Relaxed structures: Fd-3m LaRh2(111) on F-43m InSb(111)A

3 cells of LaRh2(111) on 4 of InSb(111)A, with [11-2] along [10-1]; the film is strained by −1.2% and −1.2% in the plane and +1.1% along its normal. The learned potential PET-MAD placed the film on the substrate, for up to three pairs of terminations. DFT then relaxed up to 6 Å on each side of the interface, with the rest of the substrate held and the rest of the film rigid, and the same atoms of each slab alone.

The interface (24 In, 18 La, 36 Rh and 24 Sb atoms), relaxed in r2SCAN+rVV10:
102
Lattice="9.2313 0 0 -4.6157 7.9946 0 0 0 48" pbc="T T F"
Sb 4.703 0.044 6.799
Sb 9.156 0.042 6.803
Sb 6.927 3.902 6.8
In 2.316 0.722 8.091
In 6.93 1.331 8.097
In -0.515 5.628 8.086
In 5.147 5.63 8.093
Sb 2.31 1.347 10.847
Sb 0.013 5.321 10.847
Sb 4.603 5.32 10.848
Sb 6.924 1.331 10.911
In 0 2.665 11.805
In 4.616 2.665 11.805
In -2.308 6.662 11.805
In 2.308 6.662 11.805
Sb 0 2.665 14.631
Sb 4.616 2.665 14.631
Sb -2.308 6.662 14.631
Sb 2.308 6.662 14.631
In 0 0 15.574
In 4.616 0 15.574
In -2.308 3.997 15.574
In 2.308 3.997 15.574
Sb 0 0 18.4
Sb 4.616 0 18.4
Sb -2.308 3.997 18.4
Sb 2.308 3.997 18.4
In 2.308 1.332 19.342
In 6.923 1.332 19.342
In 0 5.33 19.342
In 4.616 5.33 19.342
Sb 2.308 1.332 22.169
Sb 6.923 1.332 22.169
Sb 0 5.33 22.169
Sb 4.616 5.33 22.169
In 4.613 2.658 22.877
In -0.035 2.684 23.14
In -2.289 6.69 23.172
In 2.309 6.651 23.232
Sb 4.873 2.496 25.632
Sb 0.058 2.22 25.98
Sb -2.837 6.909 26.027
In 2.437 3.771 26.247
In -2.086 4.119 26.216
Sb 2.455 6.621 26.174
In -0.165 7.824 26.511
Rh -0.934 3.049 28.462
Rh 3.302 4.925 28.587
Rh -1.778 7.841 28.637
In -2.941 5.293 28.739
La 4.157 7.917 28.669
Sb 1.784 2.381 28.835
La 0.43 5.483 28.944
La 5.086 2.271 29.013
Rh 7.173 1.221 30.728
Rh 0.244 7.841 30.691
Rh 2.559 6.508 30.789
Rh 0.229 2.527 30.941
Rh 2.601 3.84 30.914
Rh -2.043 3.859 30.92
Rh 4.839 5.176 30.925
Rh 2.591 1.145 30.984
Rh -2.019 6.51 30.985
La -4.394 7.856 32.335
La 0.285 5.189 32.445
La 4.849 2.499 32.479
Rh 1.776 7.884 33.001
Rh 1.778 2.546 33.132
Rh -2.853 5.179 33.126
La -1.311 2.53 33.662
La 3.327 5.241 33.674
La -1.302 7.838 33.679
Rh 1.008 1.207 35.31
Rh 5.629 1.207 35.318
Rh 3.313 2.54 35.307
Rh 1.013 3.872 35.318
Rh 5.623 3.872 35.31
Rh -1.302 5.204 35.307
Rh -3.603 6.537 35.318
Rh 1.008 6.537 35.31
Rh 3.313 7.869 35.307
La -1.3 2.542 36.95
La 3.315 5.207 36.95
La -1.301 7.872 36.95
Rh 4.853 2.54 37.589
Rh 0.238 5.205 37.589
Rh -4.378 7.87 37.589
La 1.776 2.541 37.999
La -2.84 5.206 37.999
La 1.776 7.871 37.999
Rh -0.534 1.228 39.742
Rh 4.079 1.189 39.746
Rh 6.419 2.538 39.74
Rh -0.537 3.854 39.746
Rh 4.081 3.893 39.742
Rh 1.803 5.203 39.74
Rh 4.079 6.519 39.746
Rh -0.534 6.557 39.742
Rh -2.813 7.868 39.74
La 1.78 2.556 41.213
La -2.836 5.221 41.213
La 1.78 7.886 41.213

The strained slab of Fd-3m LaRh2(111) alone (18 La and 36 Rh atoms), relaxed in r2SCAN+rVV10:
54
Lattice="9.2313 0 0 -4.6157 7.9946 0 0 0 25.6" pbc="T T F"
Rh -1.31 2.555 6.568
Rh 3.304 5.218 6.569
Rh -1.315 7.886 6.568
La 4.823 2.539 6.869
La 0.209 5.199 6.869
La -4.401 7.871 6.868
Rh 7.132 1.194 8.623
Rh 2.516 3.858 8.624
Rh -2.099 6.523 8.623
Rh 2.522 1.212 8.671
Rh 0.223 2.538 8.671
Rh -2.094 3.877 8.669
Rh 4.839 5.202 8.669
Rh 2.521 6.542 8.669
Rh 0.223 7.867 8.668
La 4.844 2.554 10.3
La 0.228 5.219 10.3
La -4.388 7.883 10.3
Rh 1.77 2.563 10.871
Rh -2.846 5.228 10.87
Rh 1.77 7.893 10.87
La -1.307 2.558 11.42
La 3.309 5.223 11.42
La -1.307 7.887 11.42
Rh 1.004 1.23 13.101
Rh 5.626 1.23 13.108
Rh 3.31 2.562 13.098
Rh 1.01 3.895 13.108
Rh 5.62 3.895 13.101
Rh -1.305 5.227 13.098
Rh -3.606 6.56 13.108
Rh 1.004 6.56 13.101
Rh 3.31 7.892 13.098
La -1.304 2.564 14.741
La 3.312 5.229 14.741
La -1.304 7.894 14.741
Rh 4.851 2.563 15.38
Rh 0.235 5.228 15.38
Rh -4.381 7.893 15.38
La 1.773 2.564 15.79
La -2.842 5.229 15.79
La 1.773 7.893 15.79
Rh 4.076 1.212 17.537
Rh -0.537 1.25 17.533
Rh 6.416 2.561 17.531
Rh -0.54 3.877 17.537
Rh 4.078 3.915 17.533
Rh 1.8 5.226 17.531
Rh 4.076 6.542 17.537
Rh -0.538 6.58 17.533
Rh -2.816 7.891 17.531
La 1.777 2.579 19.004
La -2.839 5.244 19.004
La 1.777 7.909 19.004

The interface (24 In, 18 La, 36 Rh and 24 Sb atoms), relaxed in r2SCAN+rVV10:
102
Lattice="9.2313 0 0 -4.6157 7.9946 0 0 0 50.4" pbc="T T F"
In 9.188 0.015 7.104
Sb -2.288 3.994 9.637
Sb 2.289 3.996 9.642
Sb 0.003 7.962 9.638
Sb 4.62 7.984 10.042
In 2.422 1.385 10.7
In 6.815 1.385 10.699
In 4.617 5.19 10.697
In -0.002 5.319 10.685
Sb 2.308 1.332 13.552
Sb 6.923 1.332 13.552
Sb 0 5.33 13.552
Sb 4.616 5.33 13.552
In 0 2.665 14.495
In 4.616 2.665 14.495
In -2.308 6.662 14.495
In 2.308 6.662 14.495
Sb 0 2.665 17.321
Sb 4.616 2.665 17.321
Sb -2.308 6.662 17.321
Sb 2.308 6.662 17.321
In 0 0 18.263
In 4.616 0 18.263
In -2.308 3.997 18.263
In 2.308 3.997 18.263
Sb 0 0 21.09
Sb 4.616 0 21.09
Sb -2.308 3.997 21.09
Sb 2.308 3.997 21.09
In 2.308 1.332 22.032
In 6.923 1.332 22.032
In 0 5.33 22.032
In 4.616 5.33 22.032
Sb -0.017 5.202 24.841
Sb 4.42 5.351 24.833
Sb 2.407 1.212 24.872
Sb 6.966 1.44 24.907
In -2.383 6.485 25.658
In 2.124 6.769 25.781
In 0.153 2.539 25.947
In 4.619 2.722 25.86
In 1.249 3.203 28.49
Sb -2.797 6.023 28.51
Sb 0.051 0.389 28.64
Sb 4.367 2.903 28.71
Sb 2.263 6.567 28.655
In -0.384 7.972 28.733
Rh 5.742 4.37 30.559
In -0.667 4.494 30.666
Rh 0.482 1.919 30.77
Rh 0.79 6.857 30.834
La 6.809 1.544 30.897
La 2.732 4.463 31.178
La -2.422 7.428 31.338
Rh 4.734 3.1 32.82
Rh 4.653 0.46 32.914
Rh 2.342 1.875 32.92
Rh -2.235 4.509 32.941
Rh 4.703 5.804 32.929
Rh 2.363 7.122 32.949
Rh 0.025 0.487 33.012
Rh 0.044 3.172 33.035
Rh 0.052 5.818 33.095
La 6.936 1.783 34.454
La 2.351 4.438 34.568
La -2.272 7.141 34.639
Rh 3.882 1.806 35.132
Rh -0.787 4.448 35.223
Rh 3.872 7.079 35.165
La 0.781 1.79 35.732
La 5.407 4.43 35.688
La 0.829 7.144 35.748
Rh 3.106 0.453 37.39
Rh 7.727 0.453 37.397
Rh 5.412 1.785 37.387
Rh -1.51 3.118 37.39
Rh 3.111 3.118 37.397
Rh 0.796 4.45 37.387
Rh -1.504 5.783 37.397
Rh 3.106 5.783 37.39
Rh -3.82 7.115 37.387
La 0.798 1.788 39.03
La 5.413 4.452 39.03
La 0.798 7.117 39.03
Rh 6.952 1.786 39.668
Rh 2.336 4.451 39.668
Rh -2.28 7.116 39.668
La 3.874 1.787 40.078
La -0.741 4.452 40.078
La 3.874 7.117 40.078
Rh 6.177 0.435 41.826
Rh 1.564 0.473 41.822
Rh -0.715 1.784 41.82
Rh 1.561 3.1 41.826
Rh 6.179 3.138 41.822
Rh 3.901 4.449 41.82
Rh -3.054 5.765 41.826
Rh 1.564 5.803 41.822
Rh -0.714 7.114 41.82
La 3.878 1.802 43.293
La -0.737 4.467 43.293
La 3.878 7.132 43.293

The interface (24 In, 18 La, 36 Rh and 24 Sb atoms), relaxed in r2SCAN+rVV10:
102
Lattice="9.2313 0 0 -4.6157 7.9946 0 0 0 48" pbc="T T F"
Sb 4.703 0.044 6.524
Sb 9.156 0.042 6.528
Sb 6.927 3.902 6.525
In 2.316 0.722 7.815
In 6.93 1.331 7.821
In -0.515 5.628 7.811
In 5.147 5.63 7.818
Sb 2.31 1.347 10.572
Sb 6.924 1.331 10.636
Sb 0.013 5.321 10.572
Sb 4.603 5.32 10.572
In 0 2.665 11.53
In 4.616 2.665 11.53
In -2.308 6.662 11.53
In 2.308 6.662 11.53
Sb 0 2.665 14.356
Sb 4.616 2.665 14.356
Sb -2.308 6.662 14.356
Sb 2.308 6.662 14.356
In 0 0 15.298
In 4.616 0 15.298
In -2.308 3.997 15.298
In 2.308 3.997 15.298
Sb 0 0 18.125
Sb 4.616 0 18.125
Sb -2.308 3.997 18.125
Sb 2.308 3.997 18.125
In 2.308 1.332 19.067
In 6.923 1.332 19.067
In 0 5.33 19.067
In 4.616 5.33 19.067
Sb 2.308 1.332 21.894
Sb 6.923 1.332 21.894
Sb 0 5.33 21.894
Sb 4.616 5.33 21.894
In -0.015 2.664 22.816
In -2.309 6.65 22.84
In 2.308 6.679 22.757
In 4.615 2.669 22.863
Sb 2.446 7.166 25.525
Sb 0.036 2.623 25.623
Sb -2.12 6.239 25.646
Sb 4.546 2.768 25.724
In 2.151 4.445 26.086
In 0.473 0.003 26.719
In -0.077 7.951 26.808
In 6.984 3.581 27.173
Sb 1.004 5.414 28.671
La 7.342 0.382 28.95
La 3.361 2.697 28.882
La -2.249 6.409 29.006
Rh 7.136 3.21 29.876
Rh 2.667 5.668 30.642
Rh 0.227 7.181 30.644
Rh 2.499 0.641 30.734
Rh 0.073 1.771 30.69
Rh 5.041 4.509 30.719
Rh 5.02 1.831 30.756
Rh 0.073 4.382 30.773
Rh 4.845 7.178 30.847
La 2.455 3.165 32.244
La 7.119 0.391 32.325
La -2.028 5.765 32.321
Rh 4.049 0.448 32.914
Rh -0.634 3.033 32.919
Rh 4.053 5.741 32.928
La 0.986 0.433 33.541
La 5.552 3.097 33.491
La 0.97 5.767 33.462
Rh 5.563 0.419 35.117
Rh 3.263 1.752 35.128
Rh 7.873 1.752 35.12
Rh 0.947 3.084 35.117
Rh -1.353 4.417 35.128
Rh 3.257 4.417 35.12
Rh 5.563 5.749 35.117
Rh -1.358 7.082 35.12
Rh 3.263 7.082 35.128
La 0.951 0.418 36.796
La 5.566 3.083 36.796
La 0.951 5.748 36.796
Rh 7.102 0.418 37.344
Rh 2.487 3.083 37.344
Rh -2.129 5.748 37.344
La 4.027 0.416 37.985
La -0.589 3.081 37.985
La 4.026 5.746 37.985
Rh 8.63 0.408 39.567
Rh 6.346 1.741 39.576
Rh 1.723 1.761 39.569
Rh 4.015 3.072 39.567
Rh 1.731 4.406 39.576
Rh 6.339 4.426 39.569
Rh -0.601 5.737 39.567
Rh -2.885 7.071 39.576
Rh 1.723 7.091 39.569
La 4.027 0.416 41.408
La -0.588 3.081 41.408
La 4.027 5.746 41.408
Rh 0.946 0.424 41.626
Rh 5.561 3.088 41.626
Rh 0.946 5.753 41.626

The strained slab of Fd-3m LaRh2(111) alone (18 La and 36 Rh atoms), relaxed in r2SCAN+rVV10:
54
Lattice="9.2313 0 0 -4.6157 7.9946 0 0 0 25.6" pbc="T T F"
La 7.143 0.452 6.616
La 2.535 3.11 6.616
La -2.089 5.765 6.616
Rh 2.499 0.598 8.075
Rh 0.128 1.776 8.106
Rh 4.929 1.796 8.091
Rh 7.115 3.267 8.075
Rh 4.74 4.439 8.103
Rh 0.313 4.463 8.095
Rh 2.499 5.93 8.076
Rh 0.126 7.104 8.106
Rh 4.926 7.129 8.092
La 7.139 0.503 9.826
La 2.53 3.168 9.826
La -2.092 5.836 9.826
Rh 4.06 0.517 10.261
Rh -0.555 3.182 10.262
Rh 4.06 5.848 10.261
La 0.987 0.511 10.892
La 5.607 3.175 10.893
La 0.988 5.837 10.892
Rh 5.603 0.509 12.499
Rh 3.302 1.841 12.51
Rh 7.912 1.841 12.502
Rh 0.987 3.174 12.499
Rh -1.313 4.506 12.51
Rh 3.297 4.506 12.502
Rh 5.603 5.838 12.499
Rh -1.319 7.171 12.502
Rh 3.302 7.171 12.51
La 0.99 0.507 14.178
La 5.606 3.172 14.178
La 0.99 5.837 14.178
Rh 7.142 0.508 14.726
Rh 2.526 3.172 14.726
Rh -2.09 5.837 14.726
La 4.066 0.505 15.367
La -0.55 3.17 15.367
La 4.066 5.835 15.367
Rh 8.67 0.497 16.949
Rh 4.054 3.162 16.949
Rh -0.561 5.827 16.949
Rh 6.386 1.83 16.958
Rh 1.763 1.851 16.951
Rh 1.77 4.495 16.958
Rh 6.378 4.516 16.951
Rh -2.845 7.16 16.958
Rh 1.763 7.18 16.951
La 4.067 0.506 18.79
La -0.549 3.171 18.79
La 4.067 5.835 18.79
Rh 0.985 0.513 19.008
Rh 5.601 3.178 19.008
Rh 0.985 5.843 19.008
